Relaxed structures: Cu(111) on La-ended La2SiO5(010) (X1 oxyorthosilicate structure)

The metal film is strained to fit the substrate, and the learned potential PET-MAD placed it. DFT then relaxed the substrate's upper half and the film's two nearest planes, with the rest of the film rigid.

The substrate's slab alone (32 La, 80 O and 16 Si atoms), relaxed in r2SCAN+rVV10:
128
Lattice="7.0313 0 0 -1.126 17.612 0 0 0 33.8678" pbc="T T F"
O 2.617 0.568 5.5
O 5.569 9.374 5.5
O 3.69 7.233 5.8
O -0.388 16.039 5.8
O 0.946 7.459 6.141
O 3.898 16.265 6.141
Si 4.414 8.622 6.276
Si 0.335 17.428 6.276
O 2.102 5.086 6.354
O 5.055 13.892 6.354
La 6.723 4.484 6.644
Si 2.289 6.706 6.583
La 2.644 13.29 6.644
Si 5.242 15.512 6.583
O 0.258 0.803 6.786
La 4.588 0.858 6.802
O 4.977 3.192 6.811
O 3.21 9.609 6.786
La 0.509 9.664 6.802
O 0.898 11.998 6.811
O 5.32 8.224 7.728
O 1.241 17.03 7.728
O 2.571 6.842 8.183
O 5.524 15.648 8.183
La 3.194 4.381 8.369
O 5.388 5.584 8.367
La 6.147 13.187 8.369
O 1.309 14.39 8.367
O 0.756 3.578 8.479
O 3.709 12.384 8.479
O 3.207 1.915 8.947
Si 5.433 7.104 8.93
O 6.16 10.721 8.947
Si 1.354 15.909 8.93
La 0.941 1.282 8.968
La 3.894 10.088 8.968
O 5.58 0.983 9.232
O 1.501 9.789 9.232
O -0.251 7.083 9.864
O 2.702 15.889 9.864
O 4.339 7.59 10.015
O 0.261 16.396 10.015
Si 4.402 1.766 10.079
Si 0.323 10.572 10.079
O 4.752 3.325 10.448
O 0.673 12.131 10.448
La -0.143 4.609 10.467
O 2.148 5.282 10.501
La 2.81 13.415 10.467
O 5.1 14.088 10.501
La 1.971 7.651 10.564
La 4.924 16.457 10.564
O 0.614 0.857 11.379
O 4.041 0.889 11.376
O -0.038 9.695 11.376
O 3.566 9.663 11.379
La 5.482 7.832 12.122
La 1.403 16.638 12.122
O 1.079 3.354 12.268
La 3.38 4.519 12.341
O 5.646 5.406 12.32
O 4.031 12.16 12.268
La -0.699 13.325 12.341
O 1.567 14.212 12.32
Si 0.895 1.774 12.667
Si 3.848 10.58 12.667
O 3.284 6.986 12.777
O -0.794 15.79 12.777
O 0.799 7.571 12.924
O 3.752 16.375 12.922
O 2.147 1.179 13.517
O 5.099 9.984 13.519
O 6.705 1.791 13.765
Si 2.032 7.005 13.84
O 2.627 10.597 13.767
Si 4.984 15.81 13.839
O 4.338 3.321 14.17
O 0.259 12.126 14.173
La 4.503 0.958 14.342
La 6.569 4.299 14.268
O 1.847 5.434 14.26
La 0.423 9.763 14.348
La 2.491 13.103 14.271
O 4.8 14.239 14.261
O 5.835 7.912 15.057
O 2.195 7.977 15.127
O 1.754 16.716 15.054
O 5.146 16.783 15.124
La 0.996 0.974 15.727
La 3.948 9.779 15.732
O 5.124 5.468 15.906
O 1.044 14.274 15.911
O 0.791 3.318 16.044
O 3.744 12.121 16.05
La 3.047 4.143 16.075
La 6 12.946 16.079
Si 5.514 6.986 16.338
Si 1.432 15.794 16.337
O 3.268 1.674 16.449
O 6.221 10.479 16.457
O 5.812 1.267 16.901
O 1.734 10.068 16.914
O 4.328 7.788 17.2
O 0.245 16.599 17.196
O -0.341 6.791 17.463
O 2.607 15.606 17.463
Si 4.4 1.666 17.664
Si 0.321 10.468 17.675
O 2.124 5.357 17.802
La 1.869 7.657 17.837
O 5.076 14.171 17.795
La 4.815 16.47 17.825
O 4.441 3.22 18.176
O 0.356 12.022 18.191
La -0.155 4.258 18.257
La 2.787 13.083 18.265
O 4.137 0.525 18.777
O 0.055 9.322 18.784
La 5.296 7.672 19.445
La 1.209 16.505 19.443
O 1.276 3.58 19.746
O 5.494 5.537 19.74
O 3.089 7.171 19.733
O 1.403 14.375 19.741
O -1.001 15.997 19.73
La 3.169 4.723 19.773
O 4.188 12.451 19.78
La 6.113 13.562 19.771

The substrate's slab alone (32 La, 80 O and 16 Si atoms), relaxed in r2SCAN+rVV10:
128
Lattice="7.0313 0 0 -1.126 17.612 0 0 0 33.8678" pbc="T T F"
O 2.617 0.568 5.5
O 5.569 9.374 5.5
O 3.69 7.233 5.8
O -0.388 16.039 5.8
O 0.946 7.459 6.141
O 3.898 16.265 6.141
Si 4.414 8.622 6.276
Si 0.335 17.428 6.276
O 2.102 5.086 6.354
O 5.055 13.892 6.354
La 6.723 4.484 6.644
Si 2.289 6.706 6.583
La 2.644 13.29 6.644
Si 5.242 15.512 6.583
O 0.258 0.803 6.786
La 4.588 0.858 6.802
O 4.977 3.192 6.811
O 3.21 9.609 6.786
La 0.509 9.664 6.802
O 0.898 11.998 6.811
O 5.32 8.224 7.728
O 1.241 17.03 7.728
O 2.571 6.842 8.183
O 5.524 15.648 8.183
La 3.194 4.381 8.369
O 5.388 5.584 8.367
La 6.147 13.187 8.369
O 1.309 14.39 8.367
O 0.756 3.578 8.479
O 3.709 12.384 8.479
O 3.207 1.915 8.947
Si 5.433 7.104 8.93
O 6.16 10.721 8.947
Si 1.354 15.909 8.93
La 0.941 1.282 8.968
La 3.894 10.088 8.968
O 5.58 0.983 9.232
O 1.501 9.789 9.232
O -0.251 7.083 9.864
O 2.702 15.889 9.864
O 4.339 7.59 10.015
O 0.261 16.396 10.015
Si 4.402 1.766 10.079
Si 0.323 10.572 10.079
O 4.752 3.325 10.448
O 0.673 12.131 10.448
La -0.143 4.609 10.467
O 2.148 5.282 10.501
La 2.81 13.415 10.467
O 5.1 14.088 10.501
La 1.971 7.651 10.564
La 4.924 16.457 10.564
O 0.614 0.857 11.379
O 4.041 0.889 11.376
O -0.038 9.695 11.376
O 3.566 9.663 11.379
La 5.482 7.832 12.122
La 1.403 16.638 12.122
O 1.079 3.354 12.268
La 3.38 4.519 12.341
O 5.646 5.406 12.32
O 4.031 12.16 12.268
La -0.699 13.325 12.341
O 1.567 14.212 12.32
Si 0.895 1.774 12.667
Si 3.848 10.58 12.667
O 3.283 6.984 12.775
O -0.795 15.79 12.775
O 0.8 7.572 12.915
O 3.753 16.378 12.915
O 2.147 1.179 13.518
O 5.1 9.985 13.518
O 6.706 1.792 13.766
Si 2.03 7.005 13.836
O 2.627 10.598 13.766
Si 4.982 15.811 13.836
O 4.338 3.321 14.171
O 0.259 12.127 14.171
La 4.503 0.957 14.342
La 6.569 4.299 14.269
O 1.845 5.434 14.259
La 0.425 9.763 14.342
La 2.491 13.105 14.269
O 4.798 14.241 14.259
O 5.835 7.912 15.052
O 2.192 7.978 15.122
O 1.756 16.718 15.052
O 5.144 16.784 15.122
La 0.997 0.975 15.729
La 3.949 9.781 15.729
O 5.126 5.47 15.907
O 1.047 14.276 15.907
O 0.792 3.319 16.047
O 3.745 12.125 16.047
La 3.049 4.144 16.075
La 6.001 12.95 16.075
Si 5.516 6.99 16.335
Si 1.437 15.796 16.335
O 3.269 1.676 16.451
O 6.222 10.482 16.451
O 5.813 1.266 16.901
O 1.735 10.072 16.901
O 4.33 7.793 17.196
O 0.251 16.599 17.196
O -0.337 6.799 17.457
O 2.615 15.605 17.457
Si 4.403 1.666 17.665
Si 0.324 10.472 17.665
O 2.128 5.362 17.801
La 1.871 7.662 17.831
O 5.081 14.168 17.801
La 4.823 16.468 17.831
O 4.443 3.22 18.178
O 0.365 12.026 18.178
La -0.154 4.27 18.257
La 2.798 13.076 18.257
O 4.141 0.523 18.777
O 0.062 9.329 18.777
La 5.297 7.689 19.445
La 1.219 16.495 19.445
O 5.494 5.557 19.737
O 3.088 7.181 19.732
O 1.415 14.363 19.737
O -0.991 15.987 19.732
O 1.265 3.602 19.755
La 3.172 4.736 19.773
O 4.218 12.408 19.755
La 6.125 13.542 19.773

The strained film alone (88 Cu atoms), relaxed in r2SCAN+rVV10:
88
Lattice="7.0313 0 0 -1.126 17.612 0 0 0 33.8678" pbc="T T F"
Cu 2.853 0.501 21.996
Cu 5.359 1.302 21.996
Cu 0.833 2.103 21.996
Cu 3.339 2.903 21.996
Cu 5.845 3.704 21.996
Cu 1.319 4.504 21.996
Cu 3.825 5.305 21.996
Cu 6.33 6.105 21.996
Cu 1.805 6.906 21.996
Cu 4.31 7.706 21.996
Cu -0.215 8.507 21.996
Cu 2.29 9.308 21.996
Cu 4.796 10.108 21.996
Cu 0.27 10.909 21.996
Cu 2.776 11.709 21.996
Cu 5.282 12.51 21.996
Cu 0.756 13.31 21.996
Cu 3.262 14.111 21.996
Cu 5.767 14.911 21.996
Cu 1.242 15.712 21.996
Cu 3.747 16.512 21.996
Cu -0.778 17.313 21.996
Cu 4.291 0.276 24.011
Cu 6.797 1.077 24.011
Cu 2.271 1.877 24.011
Cu 4.777 2.678 24.011
Cu 0.251 3.478 24.011
Cu 2.757 4.279 24.011
Cu 5.263 5.079 24.011
Cu 0.737 5.88 24.011
Cu 3.243 6.68 24.011
Cu 5.748 7.481 24.011
Cu 1.223 8.281 24.011
Cu 3.728 9.082 24.011
Cu 6.234 9.883 24.011
Cu 1.708 10.683 24.011
Cu 4.214 11.484 24.011
Cu -0.312 12.284 24.011
Cu 2.194 13.085 24.011
Cu 4.7 13.885 24.011
Cu 0.174 14.686 24.011
Cu 2.68 15.486 24.011
Cu 5.185 16.287 24.011
Cu 0.66 17.087 24.011
Cu 5.733 0.048 26.04
Cu 1.208 0.849 26.04
Cu 3.713 1.649 26.04
Cu 6.219 2.45 26.04
Cu 1.693 3.25 26.04
Cu 4.199 4.051 26.04
Cu 6.705 4.851 26.04
Cu 2.179 5.652 26.04
Cu 4.685 6.453 26.04
Cu 0.159 7.253 26.04
Cu 2.665 8.054 26.04
Cu 5.17 8.854 26.04
Cu 0.645 9.655 26.04
Cu 3.15 10.455 26.04
Cu 5.656 11.256 26.04
Cu 1.13 12.056 26.04
Cu 3.636 12.857 26.04
Cu 6.142 13.658 26.04
Cu 1.616 14.458 26.04
Cu 4.122 15.259 26.04
Cu -0.404 16.059 26.04
Cu 2.102 16.86 26.04
Cu 2.716 0.582 28.096
Cu 5.222 1.383 28.096
Cu 0.696 2.183 28.096
Cu 3.202 2.984 28.096
Cu 5.708 3.784 28.096
Cu 1.182 4.585 28.096
Cu 3.688 5.385 28.096
Cu 6.193 6.186 28.096
Cu 1.668 6.986 28.096
Cu 4.173 7.787 28.096
Cu -0.352 8.587 28.096
Cu 2.153 9.388 28.096
Cu 4.659 10.189 28.096
Cu 0.133 10.989 28.096
Cu 2.639 11.79 28.096
Cu 5.145 12.59 28.096
Cu 0.619 13.391 28.096
Cu 3.125 14.191 28.096
Cu 5.63 14.992 28.096
Cu 1.105 15.792 28.096
Cu 3.61 16.593 28.096
Cu -0.915 17.393 28.096
